VFe4AlSn2 (R-3m)

VFe4AlSn2 was modelled from VFe4AlSi2 (R-3m; itself a constructed crystal) by replacing Si by Sn.

Our DFT code relaxed the cell in r2SCAN, with our DFT code's soft PAW datasets, plane waves to 500 eV, Gaussian smearing of 0.1 eV. That geometry also served for the hybrid HSE06 (VASP). A copy was also relaxed with PBEsol (our DFT code).

Computing times, on virtual CPUs of a shared AMD EPYC server
Method | k-points | One run
r2SCAN (our DFT code) | 11×11×11 | 1.9 min on 1 CPU
PBEsol (our DFT code) | 11×11×11 | 96 s on 1 CPU
r2SCAN (our DFT code, second run) | 11×11×11 | 4.3 min on 2 CPUs
HSE06 (VASP) | 4×4×4 | not given
RPA@r2SCAN (VASP) | n/a | not given
One run is the wall time to compute the 8-atom cell from scratch, at fixed geometry with those k-points, plus any analysis of its bands, orbitals and charges, which differs between methods. Semilocal runs correct the energies, forces and stresses of HSE06 (VASP) for a coarse k-mesh, and a single run's time leaves them out. The RPA's time for a cell covers about twenty starts of its program, on the primitive cell and several k-meshes, which count as one run.

The properties listed below are for a state with no moment on Fe. The HSE06 k-mesh is coarse, which can put its gap about 0.05 eV off. The density of states is a broadened average over interpolated bands, and can be 20% or more from the value at the Fermi level itself.

data_VFe4AlSn2
_symmetry_space_group_name_H-M 'R-3m'
_symmetry_Int_Tables_number 166
_cell_length_a 4.176
_cell_length_b 4.176
_cell_length_c 20.563
_cell_angle_alpha 90
_cell_angle_beta 90
_cell_angle_gamma 120
loop_
_atom_site_label
_atom_site_fract_x
_atom_site_fract_y
_atom_site_fract_z
Al1 0 0 0.5
Sn1 0 0 0.2493
V1 0 0 0
Fe1 0 0 0.1235
Fe2 0 0 0.3729

Property | Method and value
Band gap (eV) | r2SCAN gives 0.29, HSE06 gives 1.09, PBEsol gives 0.00
Formation energy (eV/atom) | r2SCAN gives 0.179, PBEsol gives −0.119
Volume per atom (Å³) | r2SCAN gives 12.94, PBEsol gives 12.82
Bulk modulus (GPa) | PBEsol gives 207
Density of states at E_F (states/eV per atom) | PBEsol gives 0.46
Shear modulus (GPa) | PBEsol gives 104

The r2SCAN gap is so narrow that the bands may be crossed or inverted.

At 0 K, r2SCAN finds no imaginary vibration at the zone centre. In r2SCAN it is unstable against its elements. The RPA's numerical error is about 5 meV per atom in a crystal with a clear gap and 15 in one without, or at times three times that, so it doesn't resolve smaller differences. Its formation energies count from magnetic elements whose own energies can be 0.1 to 0.2 eV per atom off. In RPA@r2SCAN (VASP), at the r2SCAN geometry, this crystal's formation energy from the elements is −0.058 eV/atom.